Relaxed crystal structures

SiO2 (P41212), relaxed in r2SCAN0:
{"group": "P4_12_12", "cell": {"a": 4.986, "c": 6.942}, "sites": [["Si", "4a", 0.2012, 0.2012, 0], ["O", "8b", 0.1014, 0.7603, 0.4273]]}

SiO2 (Fdd2), relaxed in r2SCAN0:
{"group": "Fdd2", "cell": {"a": 14.466, "b": 9.194, "c": 4.693}, "sites": [["Si", "16b", 0.0631, 0.269, 0.027], ["O", "16b", -0.0075, 0.3129, 0.7769], ["O", "16b", 0.1415, 0.1638, 0.9032]]}

SiO2 (C2221), relaxed in r2SCAN0:
{"group": "C222_1", "cell": {"a": 8.81, "b": 4.953, "c": 8.22}, "sites": [["Si", "8c", 0.1643, 0.5827, 0.1872], ["O", "4a", 0.1562, 0.5, 0], ["O", "4b", 0, 0.6746, 0.25], ["O", "8c", 0.2204, 0.3309, 0.2941]]}

SiO2 (R32), relaxed in r2SCAN0:
{"group": "R32", "cell": {"a": 7.93, "c": 7.812}, "sites": [["Si", "9d", 0.2152, 0, 0], ["O", "9d", 0.8106, 0, 0], ["O", "9e", 0.3351, 0, 0.5]]}

SiO2 (Pbcn), relaxed in r2SCAN0:
{"group": "Pbcn", "cell": {"a": 4.045, "b": 4.993, "c": 4.451}, "sites": [["Si", "4c", 0, 0.1518, 0.25], ["O", "8d", 0.2689, 0.3819, 0.4194]]}

SiO2 (I212121), relaxed in r2SCAN0:
{"group": "I2_12_12_1", "cell": {"a": 5.266, "b": 4.777, "c": 12.595}, "sites": [["Si", "4b", 0.25, 0.4377, 0], ["Si", "4c", 0, 0.25, 0.6774], ["O", "4c", 0, 0.25, 0.0112], ["O", "8d", 0.2752, 0.632, 0.1037], ["O", "4a", 0.3912, 0, 0.25]]}

GeSi2O6 (C2), relaxed in r2SCAN0:
{"group": "C2", "cell": {"a": 8.646, "b": 4.89, "c": 5.471, "beta": 89.5}, "sites": [["Ge", "2a", 0, 0.463, 0], ["Si", "4c", 0.7689, 0.766, 0.663], ["O", "4c", 0.8561, 0.2574, 0.1169], ["O", "4c", 0.9326, 0.6655, 0.7667], ["O", "4c", 0.2131, 0.0699, 0.4442]]}
